Relaxed crystal structures

K2Ag5In4 (Fmmm), relaxed in r2SCAN:
{"group": "Fmmm", "cell": {"a": 6.045, "b": 10.462, "c": 17.794}, "sites": [["K", "8i", 0, 0, 0.3577], ["Ag", "4a", 0, 0, 0], ["Ag", "8e", 0.25, 0.25, 0], ["Ag", "8f", 0.25, 0.25, 0.25], ["In", "16m", 0, 0.1623, 0.1266]]}

Ag3ZnIn (P213), relaxed in r2SCAN:
{"group": "P2_13", "cell": {"a": 7.083}, "sites": [["Ag", "12b", 0.1248, 0.2055, 0.4507], ["Zn", "4a", 0.0493, 0.0493, 0.0493], ["In", "4a", 0.6878, 0.6878, 0.6878]]}

Ag3ZnIn (P213), relaxed in PBEsol:
{"group": "P2_13", "cell": {"a": 7.01}, "sites": [["Ag", "12b", 0.1248, 0.205, 0.4505], ["Zn", "4a", 0.0495, 0.0495, 0.0495], ["In", "4a", 0.688, 0.688, 0.688]]}

K2Ag2In (Immm), relaxed in r2SCAN:
{"group": "Immm", "cell": {"a": 4.769, "b": 5.764, "c": 11.325}, "sites": [["K", "4i", 0, 0, 0.2984], ["Ag", "4g", 0, 0.2563, 0], ["In", "2b", 0, 0.5, 0.5]]}

Ag2CdIn (Pmm2), relaxed in r2SCAN:
{"group": "Pmm2", "cell": {"a": 3.101, "b": 4.773, "c": 5.243}, "sites": [["Ag", "1a", 0, 0, 0], ["Ag", "1b", 0, 0.5, 0.3386], ["Cd", "1c", 0.5, 0, 0.4825], ["In", "1d", 0.5, 0.5, 0.8475]]}
